Relaxed structures from a DFT study of Si on Hf's site next to interstitial N in HfO2 (P21/c)

They can include metastable forms and reference structures, such as a clean host or a free molecule. Learned potentials proposed many of the starting structures, and made any amorphous part.

A periodic cell (Hf47NO96Si, charge +2, net moment 1 μB), relaxed in HSE06:
145
Lattice="-4.2463 10.3485 -5.2284 4.2463 10.3485 5.2284 11.134 -5.1742 -5.2284" pbc="T T T"
Hf 7.795 7.568 -8.941
O 6.214 6.523 -7.965
O 6.679 9.112 -7.731
O 6.498 4.058 -7.612
O 8.505 1.631 -7.316
O 8.564 6.831 -7.094
O 3.411 6.873 -7.054
Hf -0.013 7.986 -6.754
Hf 5.116 7.987 -6.753
Hf 5.082 2.854 -6.731
Hf 7.325 0.147 -6.28
Hf 2.199 5.404 -6.317
Hf 7.326 5.407 -6.303
Hf 2.251 10.568 -6.347
Hf 7.306 10.559 -6.325
O 9.044 -0.909 -6.018
O 8.995 4.209 -6.023
O 3.885 4.28 -5.992
O 9.028 9.442 -6.026
O -1.184 9.49 -6.021
O 3.927 9.464 -6.01
O 5.786 1.322 -5.394
O 10.868 1.337 -5.372
O 10.892 6.486 -5.359
O 0.678 11.696 -5.375
O 10.931 -3.871 -5.347
O 0.611 6.507 -5.335
O 5.756 6.509 -5.334
O 5.767 11.677 -5.348
O 11.026 11.768 -5.216
O 6.215 3.853 -5.063
O 1.13 9.037 -5.123
O 6.242 9.017 -5.105
O 8.141 0.955 -4.526
O 2.968 11.248 -4.452
O 8.098 11.231 -4.46
O -2.054 11.395 -4.537
O 2.941 6.082 -4.442
O 8.097 6.067 -4.436
Hf 9.707 10.033 -4.167
Hf -0.375 10.28 -4.235
Hf 9.802 -0.217 -4.141
Hf 4.661 4.976 -4.126
Hf 9.796 4.958 -4.144
N -2.957 8.429 -4.063
Hf 4.661 10.132 -4.131
Hf 9.765 15.341 -4.029
Hf 6.912 2.389 -3.717
Hf 12.012 2.376 -3.718
Hf 6.864 7.523 -3.691
Hf 12.025 7.527 -3.699
Hf 1.756 7.553 -3.712
Hf 1.816 12.75 -3.701
Hf 6.896 12.709 -3.699
Si 11.967 11.942 -3.635
O -1.888 8.888 -3.504
O 8.584 -1.659 -3.394
O 3.484 3.5 -3.402
O 8.619 3.494 -3.385
O 8.577 8.612 -3.387
O 3.44 8.677 -3.381
O 3.498 13.834 -3.39
O 8.577 13.816 -3.395
O -1.653 13.868 -3.378
O 5.352 1.272 -2.76
O 0.154 6.44 -2.751
O 10.558 11.525 -2.829
O 10.461 1.266 -2.744
O 5.302 6.435 -2.711
O 10.47 6.401 -2.722
O 0.238 11.64 -2.75
O 5.326 11.601 -2.727
O 5.327 16.793 -2.724
O 5.802 -1.252 -2.508
O 0.685 3.918 -2.506
O 5.815 3.93 -2.482
O 10.97 3.905 -2.488
O 10.913 9.045 -2.493
O 0.475 9.091 -2.549
O 5.784 9.076 -2.486
O 0.691 14.268 -2.5
O 5.809 14.269 -2.498
O 2.578 1.709 -1.89
O 7.679 1.688 -1.857
O 7.67 12.007 -1.851
O 12.785 1.673 -1.839
O 12.8 6.836 -1.821
O 2.482 6.895 -1.83
O 7.645 6.851 -1.822
O 2.529 12.045 -1.817
O 2.515 17.228 -1.782
Hf -0.889 2.78 -1.525
Hf 4.259 2.837 -1.546
Hf 9.366 2.814 -1.523
Hf -0.936 7.928 -1.51
Hf 9.353 7.935 -1.514
Hf 4.213 7.976 -1.511
Hf -0.89 13.14 -1.546
Hf 4.243 13.138 -1.526
Hf 1.394 0.303 -1.139
Hf 1.336 5.388 -1.095
Hf 6.461 5.391 -1.062
Hf 11.629 5.359 -1.07
Hf 1.322 10.558 -1.095
Hf 6.466 10.55 -1.093
Hf 1.352 15.7 -1.11
O 3.04 4.292 -0.793
O 8.167 4.279 -0.764
O 3.011 9.448 -0.776
O 8.17 9.432 -0.782
O 3.058 14.644 -0.785
O 13.454 4.271 -0.706
O 4.884 6.513 -0.093
O 10.052 6.49 -0.116
O 4.894 11.669 -0.119
O 10.513 3.844 0.112
O 0.228 3.853 0.109
O 5.358 3.853 0.123
O 0.216 9.001 0.094
O 10.499 9.021 0.118
O 0.208 14.181 0.107
O 5.37 14.189 0.111
O 5.343 9.022 0.151
O 0.567 19.539 0.382
O 2.068 6.069 0.774
O 7.215 6.071 0.815
O 12.341 6.056 0.818
O 2.065 11.212 0.781
O 7.229 11.246 0.763
O 1.996 16.218 0.879
Hf 3.785 4.966 1.082
Hf 8.935 4.963 1.092
Hf 3.784 10.136 1.098
Hf 8.915 10.138 1.081
Hf 3.833 15.256 1.109
Hf 11.145 7.554 1.543
Hf 6.043 12.723 1.493
Hf 6.021 7.551 1.552
O 2.599 8.637 1.843
O 7.713 8.664 1.839
O 2.624 13.768 1.822
O 4.437 6.416 2.532
O 4.48 11.617 2.482
O 4.899 9.087 2.818
Hf 3.321 7.913 3.669

A periodic cell (Hf47NO96Si, charge +1), relaxed in HSE06:
145
Lattice="-4.2463 10.3485 -5.2284 4.2463 10.3485 5.2284 11.134 -5.1742 -5.2284" pbc="T T T"
Hf 7.735 7.543 -8.953
O 6.114 6.55 -8.106
O 6.717 9.09 -7.717
O 6.782 3.977 -7.618
O 8.542 1.685 -7.071
O 8.599 6.786 -7.005
O 3.407 6.857 -7.043
Hf -0.014 7.978 -6.751
Hf 5.185 7.888 -6.713
Hf 7.334 0.225 -6.302
Si 7.436 4.603 -6.259
Hf 2.217 5.39 -6.312
Hf 2.237 10.537 -6.313
Hf 7.336 10.563 -6.318
N 7.647 6.368 -6.072
O 9.038 -0.88 -6.009
O 8.959 4.154 -5.968
O 3.958 4.284 -5.969
O -1.216 9.443 -5.992
O 3.941 9.442 -6.013
O 9.058 9.454 -6.01
O 10.906 -3.848 -5.393
O 0.639 6.505 -5.355
O 10.913 6.495 -5.357
O 10.916 1.315 -5.346
O 5.775 1.411 -5.324
O 0.653 11.669 -5.346
O 5.775 11.707 -5.345
O 10.912 11.678 -5.341
O 6.41 3.972 -5.138
O 5.41 6.681 -5.05
O 1.119 9.021 -5.107
O 6.281 9.084 -5.107
O 8.201 6.317 -4.737
O 8.11 11.275 -4.451
O 8.108 0.928 -4.447
O 2.857 5.98 -4.359
O -2.174 11.237 -4.426
O 2.976 11.241 -4.45
Hf 4.659 10.124 -4.157
Hf 9.782 15.384 -4.155
Hf 9.783 -0.23 -4.117
Hf 4.63 5.034 -4.097
Hf 9.868 4.961 -4.136
Hf -0.462 10.146 -4.139
Hf 9.781 10.139 -4.137
Hf 12.04 2.352 -3.698
Hf 1.77 7.56 -3.697
Hf 6.796 7.597 -3.693
Hf 12.04 7.561 -3.705
Hf 1.787 12.721 -3.716
Hf 6.893 12.73 -3.728
Hf 12.055 12.694 -3.727
Hf 6.919 2.367 -3.649
O 8.579 -1.66 -3.373
O 3.475 3.455 -3.387
O 8.578 3.584 -3.377
O 3.474 8.64 -3.383
O -1.643 8.652 -3.381
O 8.561 8.7 -3.387
O -1.643 13.778 -3.361
O 3.49 13.841 -3.401
O 8.659 13.837 -3.392
O 10.449 6.435 -2.764
O 5.349 1.246 -2.722
O 10.451 1.267 -2.734
O 0.191 6.432 -2.731
O 0.22 11.614 -2.733
O 5.344 11.601 -2.743
O 10.46 11.64 -2.726
O 5.331 16.785 -2.729
O 5.302 6.42 -2.594
O 5.793 -1.263 -2.491
O 0.677 3.92 -2.501
O 5.801 3.914 -2.524
O 10.936 3.93 -2.517
O 0.674 9.091 -2.491
O 5.787 9.069 -2.492
O 10.911 9.101 -2.499
O 0.695 14.268 -2.497
O 5.829 14.268 -2.502
O 7.705 6.767 -1.968
O 2.53 1.675 -1.827
O 7.677 1.695 -1.838
O 12.77 1.715 -1.821
O 2.487 6.891 -1.783
O 12.763 6.9 -1.832
O 2.536 12.05 -1.834
O 7.641 12.037 -1.838
O 2.532 17.213 -1.838
Hf -0.846 7.901 -1.558
Hf 9.332 7.984 -1.553
Hf -0.9 2.813 -1.538
Hf 4.231 2.788 -1.533
Hf 9.372 2.825 -1.521
Hf 4.205 7.959 -1.487
Hf 9.276 13.121 -1.543
Hf -0.833 13.184 -1.505
Hf 4.243 13.153 -1.536
Hf 1.336 0.208 -1.086
Hf 1.343 5.365 -1.077
Hf 6.455 5.384 -1.069
Hf 11.582 5.413 -1.095
Hf 6.432 10.549 -1.082
Hf 1.353 10.575 -1.103
Hf 1.345 15.747 -1.093
O 3.04 4.268 -0.77
O 8.161 4.267 -0.764
O 13.296 4.323 -0.805
O 8.136 9.431 -0.774
O 3.032 9.469 -0.778
O 3.046 14.63 -0.79
O 4.874 6.499 -0.06
O 10.008 6.527 -0.135
O 4.882 11.667 -0.127
O 0.22 3.828 0.117
O 5.367 3.842 0.113
O 10.504 3.866 0.107
O 0.184 9.019 0.104
O 5.353 9.019 0.123
O 10.477 9.057 0.121
O 0.244 14.196 0.113
O 5.363 14.175 0.104
O 0.214 19.371 0.165
O 2.072 6.022 0.818
O 7.236 6.112 0.753
O 12.313 6.078 0.77
O 2.073 11.234 0.795
O 7.214 11.246 0.766
O 2.107 16.42 0.774
Hf 3.784 4.939 1.108
Hf 8.926 4.98 1.083
Hf 3.783 10.139 1.099
Hf 8.904 10.129 1.097
Hf 3.814 15.299 1.071
Hf 6.005 7.547 1.541
Hf 11.152 7.575 1.544
Hf 6.025 12.716 1.527
O 2.602 8.637 1.818
O 7.708 8.676 1.846
O 2.602 13.836 1.819
O 4.442 6.423 2.52
O 4.448 11.61 2.486
O 4.91 9.086 2.75
Hf 3.34 7.983 3.721

A periodic cell (Hf47NO96Si, charge -1), relaxed in HSE06:
145
Lattice="-4.2463 10.3485 -5.2284 4.2463 10.3485 5.2284 11.134 -5.1742 -5.2284" pbc="T T T"
Hf 7.782 7.568 -8.957
O 6.213 6.494 -7.98
O 6.664 9.104 -7.733
O 6.516 4.014 -7.568
O 8.449 1.773 -7.324
O 8.57 6.792 -7.131
O 3.415 6.876 -7.075
Hf 5.11 2.769 -6.757
Hf -0.023 7.982 -6.761
Hf 5.122 7.98 -6.773
Hf 7.273 0.236 -6.376
Hf 2.228 5.396 -6.325
Hf 7.322 5.395 -6.323
Hf 7.34 10.526 -6.299
Hf 2.228 10.562 -6.329
O 9.047 -0.823 -6.074
O -1.174 9.512 -6.054
O 9.033 4.243 -6.024
O 3.896 4.281 -5.993
O 3.912 9.447 -6.015
O 8.926 9.296 -5.946
O 10.696 11.276 -5.6
O 10.955 -3.717 -5.377
O 10.892 1.363 -5.373
O 5.771 6.507 -5.357
O 10.888 6.458 -5.354
O 0.675 11.685 -5.356
O 5.758 11.66 -5.354
O 5.762 1.33 -5.294
O 0.633 6.509 -5.347
O 1.121 9.032 -5.11
O 6.213 9.003 -5.099
O 6.233 3.847 -5.048
N 11.435 13.373 -4.795
O -3.677 9.599 -4.742
O 8.137 1.004 -4.575
O 2.962 6.093 -4.453
O 2.972 11.249 -4.452
O -1.997 11.452 -4.541
O 8.106 6.07 -4.444
O 8.063 11.203 -4.424
Hf 9.778 -0.177 -4.167
Hf -0.448 10.201 -4.195
Hf 4.674 4.965 -4.147
Hf 9.804 4.961 -4.133
Hf 4.664 10.128 -4.14
Hf 9.814 10.131 -4.121
Hf 9.819 15.226 -4.047
Hf 6.904 2.385 -3.702
Hf 12.044 2.38 -3.681
Si -2.782 7.455 -3.705
Hf 6.913 7.544 -3.699
Hf 12.025 7.525 -3.704
Hf 1.764 7.553 -3.712
Hf 1.783 12.725 -3.7
Hf 6.888 12.691 -3.69
O -1.583 8.57 -3.497
O 8.582 -1.646 -3.424
O 3.489 3.501 -3.404
O 8.613 3.5 -3.378
O 8.604 8.63 -3.362
O 3.457 8.669 -3.387
O 3.47 13.842 -3.385
O 8.537 13.803 -3.365
O -1.683 13.911 -3.348
O 10.444 1.268 -2.755
O 5.339 1.264 -2.722
O 0.182 6.434 -2.74
O 5.335 6.437 -2.737
O 10.477 6.405 -2.723
O 0.228 11.609 -2.742
O 5.292 11.595 -2.733
O 5.339 16.789 -2.741
O 10.271 11.475 -2.615
O 5.807 -1.256 -2.508
O 0.683 3.93 -2.514
O 5.807 3.922 -2.473
O 10.961 3.907 -2.476
O 10.967 9.034 -2.501
O 0.636 9.095 -2.48
O 5.793 9.082 -2.481
O 0.665 14.254 -2.506
O 5.781 14.272 -2.493
O 2.561 1.743 -1.886
O 7.683 1.667 -1.858
O 12.753 1.66 -1.821
O 7.665 6.849 -1.823
O 2.516 6.878 -1.843
O 12.812 6.858 -1.815
O 2.529 12.046 -1.821
O 7.579 12.056 -1.793
O 2.538 17.202 -1.827
Hf -0.9 2.843 -1.527
Hf 4.247 2.821 -1.53
Hf 9.379 2.798 -1.525
Hf -0.866 7.996 -1.504
Hf 4.227 7.976 -1.521
Hf 9.368 7.965 -1.527
Hf -0.922 13.142 -1.515
Hf 4.232 13.152 -1.519
Hf 1.363 0.306 -1.136
Hf 1.331 5.4 -1.092
Hf 6.469 5.391 -1.083
Hf 11.668 5.362 -1.057
Hf 1.342 10.566 -1.083
Hf 6.45 10.555 -1.077
Hf 1.299 15.707 -1.127
O 3.034 4.289 -0.785
O 8.164 4.261 -0.767
O 3.035 9.444 -0.763
O 8.16 9.439 -0.769
O 3.031 14.626 -0.754
O 13.414 4.255 -0.729
O 4.903 6.507 -0.137
O 10.056 6.49 -0.12
O 4.894 11.685 -0.119
O 5.356 3.848 0.127
O 10.501 3.831 0.121
O 0.227 3.928 0.117
O 0.238 9.018 0.126
O 10.502 9.035 0.095
O 0.251 14.102 0.112
O 5.362 14.21 0.116
O 5.347 9.021 0.157
O 2.094 6.094 0.762
O 7.225 6.07 0.786
O 12.369 6.054 0.805
O 2.087 11.217 0.796
O 7.213 11.225 0.798
O 2.039 16.451 0.787
Hf 3.784 4.963 1.081
Hf 8.932 4.956 1.088
Hf 3.779 10.104 1.139
Hf 8.926 10.136 1.089
Hf 3.81 15.286 1.083
Hf 6.034 7.549 1.534
Hf 11.161 7.539 1.509
Hf 6.037 12.727 1.497
O 7.733 8.65 1.83
O 2.603 13.827 1.806
O 2.608 8.634 1.873
O 4.485 6.437 2.443
O 4.469 11.623 2.47
O 4.918 9.083 2.827
Hf 3.384 7.832 3.794

A periodic cell (Hf47NO96Si, charge +2, net moment 1 μB), relaxed in DD-r2SCAN (22% exact exchange):
145
Lattice="-4.2408 10.328 -5.2028 4.2408 10.328 5.2028 11.0645 -5.164 -5.2028" pbc="T T T"
Hf 7.728 7.553 -8.896
O 6.154 6.502 -7.921
O 6.632 9.092 -7.698
O 6.463 4.042 -7.589
O 8.428 1.639 -7.272
O 8.49 6.834 -7.042
O 3.359 6.879 -7.001
Hf 5.047 2.838 -6.706
Hf -0.03 7.963 -6.723
Hf 5.072 7.966 -6.719
Hf 2.171 5.386 -6.288
Hf 7.27 5.388 -6.273
Hf 2.218 10.541 -6.316
Hf 7.251 10.534 -6.294
Hf 7.27 0.14 -6.246
O 8.998 -0.889 -6.007
O 8.945 4.213 -6.007
O 3.867 4.289 -5.986
O 8.984 9.444 -6.014
O -1.182 9.488 -6.013
O 3.906 9.464 -5.999
O 5.737 1.317 -5.361
O 10.855 -3.865 -5.315
O 10.793 1.334 -5.342
O 0.587 6.494 -5.305
O 5.706 6.495 -5.305
O 10.817 6.472 -5.33
O 0.653 11.675 -5.346
O 5.717 11.654 -5.316
O 10.946 11.737 -5.181
O 1.114 9.014 -5.103
O 6.204 8.994 -5.085
O 6.179 3.84 -5.049
O 8.077 0.934 -4.487
O -2.072 11.347 -4.498
O 2.899 6.044 -4.401
O 8.03 6.033 -4.398
O 2.925 11.201 -4.411
O 8.027 11.184 -4.417
Hf -0.386 10.257 -4.212
Hf 9.747 -0.216 -4.121
Hf 9.738 4.949 -4.123
Hf 4.629 4.965 -4.11
N -2.95 8.396 -4.061
Hf 9.648 10.013 -4.147
Hf 4.629 10.113 -4.111
Hf 9.713 15.31 -4.015
Hf 6.865 2.386 -3.698
Hf 11.944 2.373 -3.7
Hf 1.735 7.538 -3.694
Hf 6.818 7.508 -3.673
Hf 11.955 7.513 -3.683
Hf 1.794 12.724 -3.685
Hf 6.85 12.686 -3.681
Si 11.888 11.915 -3.609
O -1.877 8.848 -3.507
O 8.547 -1.678 -3.396
O 3.474 3.467 -3.408
O 8.581 3.465 -3.384
O 3.43 8.635 -3.384
O 8.542 8.569 -3.39
O -1.641 13.818 -3.379
O 3.487 13.781 -3.393
O 8.547 13.762 -3.401
O 10.485 11.503 -2.805
O 5.31 1.264 -2.742
O 10.396 1.26 -2.725
O 0.137 6.423 -2.735
O 5.262 6.417 -2.693
O 10.405 6.386 -2.705
O 0.222 11.611 -2.733
O 5.286 11.573 -2.709
O 5.287 16.754 -2.707
O 5.773 -1.25 -2.501
O 0.681 3.911 -2.501
O 5.786 3.922 -2.478
O 10.915 3.899 -2.482
O 10.86 9.03 -2.487
O 0.473 9.069 -2.541
O 5.755 9.058 -2.479
O 0.687 14.239 -2.494
O 5.78 14.239 -2.491
O 2.542 1.728 -1.861
O 7.621 1.703 -1.829
O 12.704 1.69 -1.808
O 12.719 6.841 -1.795
O 2.448 6.9 -1.803
O 7.587 6.857 -1.794
O 2.496 12.039 -1.79
O 7.612 12.005 -1.821
O 2.483 17.211 -1.755
Hf -0.887 2.77 -1.519
Hf 4.236 2.826 -1.54
Hf 9.317 2.803 -1.515
Hf -0.936 7.908 -1.505
Hf 9.305 7.914 -1.508
Hf 4.19 7.954 -1.504
Hf -0.887 13.108 -1.539
Hf 4.219 13.106 -1.519
Hf 1.382 0.298 -1.136
Hf 11.569 5.344 -1.065
Hf 1.325 5.373 -1.09
Hf 6.424 5.375 -1.058
Hf 1.31 10.53 -1.091
Hf 6.43 10.524 -1.088
Hf 1.339 15.664 -1.104
O 3.037 4.303 -0.809
O 8.139 4.288 -0.778
O 3.009 9.446 -0.791
O 8.144 9.433 -0.8
O 3.053 14.633 -0.799
O 13.395 4.28 -0.723
O 4.853 6.5 -0.087
O 9.997 6.476 -0.111
O 4.862 11.646 -0.114
O 0.235 3.839 0.102
O 5.338 3.841 0.117
O 10.468 3.832 0.107
O 0.222 8.979 0.087
O 5.325 8.999 0.144
O 10.454 8.996 0.113
O 0.215 14.147 0.101
O 5.349 14.158 0.103
O 0.565 19.483 0.358
O 2.046 6.035 0.788
O 7.166 6.035 0.83
O 12.27 6.021 0.833
O 2.043 11.166 0.795
O 7.178 11.197 0.781
O 1.974 16.17 0.89
Hf 3.771 4.956 1.077
Hf 8.895 4.954 1.087
Hf 3.77 10.116 1.092
Hf 8.875 10.118 1.076
Hf 3.818 15.229 1.1
Hf 5.993 7.537 1.544
Hf 11.094 7.538 1.534
Hf 6.016 12.699 1.484
O 2.608 8.597 1.818
O 7.696 8.621 1.81
O 2.63 13.722 1.794
O 4.415 6.397 2.527
O 4.457 11.59 2.475
O 4.891 9.068 2.797
Hf 3.32 7.894 3.659

A periodic cell (Hf47NO96Si, charge +1), relaxed in DD-r2SCAN (22% exact exchange):
145
Lattice="-4.2408 10.328 -5.2028 4.2408 10.328 5.2028 11.0645 -5.164 -5.2028" pbc="T T T"
Hf 7.675 7.527 -8.912
O 6.062 6.53 -8.057
O 6.669 9.07 -7.685
O 6.734 3.975 -7.591
O 8.466 1.705 -7.02
O 8.537 6.778 -6.968
O 3.357 6.862 -6.995
Hf 4.989 2.765 -6.739
Hf 5.14 7.871 -6.681
Hf -0.029 7.958 -6.72
Hf 7.281 0.221 -6.274
Hf 2.189 5.376 -6.283
Hf 2.208 10.512 -6.284
Hf 7.283 10.537 -6.29
Si 7.386 4.598 -6.238
O 8.994 -0.859 -6.001
O 8.909 4.167 -5.958
O 3.934 4.293 -5.958
N 7.586 6.358 -6.038
O -1.211 9.443 -5.983
O 3.919 9.439 -6.001
O 9.007 9.445 -5.996
O 10.833 -3.84 -5.362
O 10.842 1.314 -5.317
O 5.725 1.408 -5.295
O 0.617 6.493 -5.325
O 10.841 6.484 -5.33
O 0.631 11.647 -5.318
O 5.727 11.682 -5.316
O 10.838 11.655 -5.313
O 6.371 3.961 -5.121
O 1.108 9 -5.089
O 6.242 9.061 -5.087
O 5.362 6.667 -5.029
O 8.146 6.29 -4.702
O 8.046 0.91 -4.413
O -2.185 11.197 -4.394
O 2.938 11.199 -4.413
O 8.048 11.235 -4.417
O 2.82 5.948 -4.32
Hf 9.729 -0.227 -4.1
Hf 4.598 5.022 -4.077
Hf 9.811 4.954 -4.119
Hf -0.467 10.128 -4.121
Hf 4.629 10.106 -4.136
Hf 9.726 10.12 -4.119
Hf 9.728 15.353 -4.133
Hf 11.97 2.35 -3.684
Hf 1.753 7.546 -3.681
Hf 11.971 7.547 -3.689
Hf 6.755 7.581 -3.681
Hf 1.77 12.698 -3.701
Hf 6.85 12.706 -3.711
Hf 11.985 12.671 -3.711
Hf 6.873 2.365 -3.635
O 8.542 -1.674 -3.378
O 3.468 3.424 -3.393
O 8.536 3.562 -3.376
O -1.631 8.617 -3.384
O 3.462 8.604 -3.383
O 8.522 8.667 -3.386
O -1.632 13.734 -3.362
O 3.479 13.794 -3.401
O 8.62 13.791 -3.392
O 5.31 1.24 -2.706
O 10.387 1.262 -2.718
O 0.178 6.415 -2.715
O 10.387 6.419 -2.748
O 0.209 11.588 -2.719
O 5.306 11.576 -2.726
O 10.397 11.613 -2.71
O 5.291 16.749 -2.713
O 5.266 6.404 -2.583
O 5.766 -1.259 -2.487
O 0.676 3.912 -2.496
O 5.773 3.907 -2.516
O 10.885 3.922 -2.512
O 0.671 9.074 -2.485
O 5.759 9.052 -2.485
O 10.86 9.084 -2.494
O 0.693 14.24 -2.492
O 5.802 14.241 -2.496
O 7.655 6.765 -1.946
O 2.5 1.692 -1.803
O 7.623 1.707 -1.817
O 12.692 1.727 -1.8
O 2.457 6.897 -1.758
O 12.684 6.904 -1.807
O 2.506 12.046 -1.808
O 7.587 12.03 -1.813
O 2.502 17.198 -1.811
Hf -0.844 7.885 -1.55
Hf -0.895 2.802 -1.532
Hf 4.209 2.777 -1.526
Hf 9.325 2.815 -1.515
Hf 4.184 7.94 -1.481
Hf 9.288 7.964 -1.547
Hf 4.222 13.123 -1.529
Hf -0.826 13.153 -1.503
Hf 1.326 0.204 -1.083
Hf 1.333 5.351 -1.076
Hf 6.421 5.369 -1.066
Hf 11.525 5.397 -1.092
Hf 1.344 10.549 -1.101
Hf 6.398 10.523 -1.078
Hf 1.336 15.712 -1.089
O 3.04 4.28 -0.788
O 8.132 4.272 -0.775
O 13.245 4.329 -0.82
O 8.109 9.428 -0.788
O 3.034 9.47 -0.793
O 3.046 14.62 -0.806
O 4.846 6.486 -0.058
O 9.956 6.514 -0.131
O 4.853 11.645 -0.122
O 0.228 3.818 0.109
O 5.348 3.831 0.107
O 10.462 3.854 0.099
O 0.192 9 0.096
O 5.336 8.997 0.117
O 10.435 9.036 0.112
O 5.345 14.143 0.096
O 0.252 14.165 0.106
O 0.222 19.329 0.156
O 2.051 5.989 0.828
O 12.246 6.044 0.782
O 7.192 6.08 0.766
O 2.052 11.188 0.808
O 7.168 11.202 0.778
O 2.087 16.367 0.788
Hf 3.772 4.933 1.1
Hf 8.89 4.971 1.077
Hf 3.772 10.12 1.093
Hf 8.868 10.111 1.09
Hf 3.804 15.271 1.064
Hf 5.981 7.534 1.532
Hf 11.103 7.56 1.532
Hf 6 12.692 1.516
O 2.611 8.597 1.788
O 7.691 8.638 1.819
O 2.612 13.786 1.79
O 4.423 6.407 2.51
O 4.429 11.583 2.478
O 4.901 9.069 2.73
Hf 3.338 7.962 3.701

A periodic cell (Hf47NO96Si, charge -1), relaxed in DD-r2SCAN (22% exact exchange):
145
Lattice="-4.2408 10.328 -5.2028 4.2408 10.328 5.2028 11.0645 -5.164 -5.2028" pbc="T T T"
Hf 7.715 7.554 -8.912
O 6.153 6.477 -7.935
O 6.614 9.086 -7.699
O 6.472 4.003 -7.539
O 8.378 1.781 -7.279
O 8.499 6.787 -7.085
O 3.364 6.88 -7.024
Hf 5.069 2.761 -6.727
Hf -0.041 7.962 -6.727
Hf 5.077 7.96 -6.738
Hf 7.22 0.232 -6.346
Hf 2.196 5.381 -6.294
Hf 7.265 5.379 -6.291
Hf 2.196 10.536 -6.298
Hf 7.282 10.502 -6.268
O 8.996 -0.807 -6.06
O 8.979 4.244 -6.005
O 3.872 4.289 -5.98
O 3.886 9.445 -5.999
O -1.176 9.507 -6.04
O 8.869 9.284 -5.927
O 10.62 11.253 -5.569
O 10.872 -3.716 -5.341
O 5.713 1.328 -5.268
O 10.817 1.36 -5.341
O 10.813 6.446 -5.323
O 0.607 6.496 -5.316
O 5.72 6.494 -5.325
O 5.706 11.638 -5.322
O 0.651 11.663 -5.326
O 1.104 9.012 -5.088
O 6.171 8.982 -5.077
O 6.193 3.837 -5.03
N 11.367 13.339 -4.773
O -3.663 9.575 -4.72
O 8.075 0.987 -4.54
O -2.006 11.423 -4.513
O 8.041 6.042 -4.407
O 2.92 6.061 -4.414
O 2.931 11.208 -4.413
O 7.997 11.163 -4.387
Hf -0.46 10.181 -4.173
Hf 9.721 -0.176 -4.146
Hf 4.64 4.957 -4.127
Hf 9.744 4.953 -4.11
Hf 4.63 10.11 -4.118
Hf 9.751 10.109 -4.099
Hf 9.765 15.199 -4.03
Hf 6.857 2.382 -3.684
Hf 11.972 2.376 -3.665
Si -2.782 7.437 -3.684
Hf 1.741 7.54 -3.693
Hf 6.865 7.531 -3.68
Hf 11.953 7.512 -3.687
Hf 1.761 12.702 -3.682
Hf 6.842 12.67 -3.671
O -1.579 8.539 -3.492
O 8.541 -1.658 -3.42
O 3.474 3.474 -3.406
O 8.57 3.477 -3.373
O 3.441 8.633 -3.386
O 8.562 8.594 -3.357
O 3.455 13.796 -3.383
O 8.495 13.764 -3.362
O -1.676 13.872 -3.343
O 5.298 1.259 -2.705
O 10.378 1.262 -2.736
O 0.165 6.419 -2.722
O 5.293 6.422 -2.718
O 10.411 6.39 -2.704
O 0.211 11.583 -2.725
O 5.253 11.569 -2.713
O 5.298 16.753 -2.722
O 10.212 11.453 -2.606
O 5.777 -1.252 -2.5
O 0.677 3.923 -2.507
O 5.776 3.915 -2.466
O 10.905 3.9 -2.469
O 10.909 9.018 -2.492
O 0.629 9.077 -2.473
O 5.763 9.065 -2.473
O 0.659 14.227 -2.498
O 5.75 14.244 -2.485
O 2.528 1.759 -1.863
O 7.626 1.679 -1.833
O 12.674 1.671 -1.798
O 2.484 6.882 -1.818
O 7.608 6.852 -1.796
O 12.731 6.859 -1.792
O 2.498 12.038 -1.796
O 7.526 12.049 -1.767
O 2.51 17.18 -1.804
Hf -0.899 2.831 -1.518
Hf 4.223 2.81 -1.522
Hf 9.329 2.789 -1.516
Hf 9.319 7.944 -1.517
Hf -0.867 7.976 -1.496
Hf 4.202 7.956 -1.513
Hf -0.92 13.112 -1.508
Hf 4.206 13.122 -1.511
Hf 1.351 0.302 -1.133
Hf 11.606 5.347 -1.051
Hf 1.32 5.385 -1.088
Hf 6.431 5.376 -1.078
Hf 1.329 10.541 -1.078
Hf 6.414 10.531 -1.072
Hf 1.287 15.674 -1.12
O 3.029 4.296 -0.798
O 8.132 4.267 -0.777
O 3.029 9.442 -0.775
O 8.129 9.437 -0.781
O 3.023 14.611 -0.763
O 13.358 4.26 -0.74
O 4.871 6.496 -0.131
O 9.999 6.477 -0.114
O 4.86 11.661 -0.112
O 5.335 3.838 0.122
O 10.455 3.821 0.116
O 0.231 3.914 0.111
O 0.242 8.998 0.121
O 10.456 9.014 0.092
O 0.256 14.072 0.106
O 5.34 14.179 0.111
O 5.327 9.001 0.15
O 7.178 6.04 0.798
O 12.3 6.028 0.814
O 2.074 6.066 0.772
O 2.066 11.177 0.807
O 7.164 11.183 0.811
O 2.017 16.406 0.798
Hf 8.892 4.949 1.083
Hf 3.77 4.956 1.076
Hf 3.765 10.087 1.133
Hf 8.886 10.118 1.084
Hf 3.793 15.259 1.078
Hf 6.006 7.537 1.526
Hf 11.109 7.527 1.502
Hf 6.009 12.705 1.489
O 2.612 8.6 1.848
O 7.714 8.613 1.805
O 2.604 13.784 1.784
O 4.465 6.422 2.435
O 4.444 11.599 2.465
O 4.909 9.066 2.808
Hf 3.378 7.813 3.774
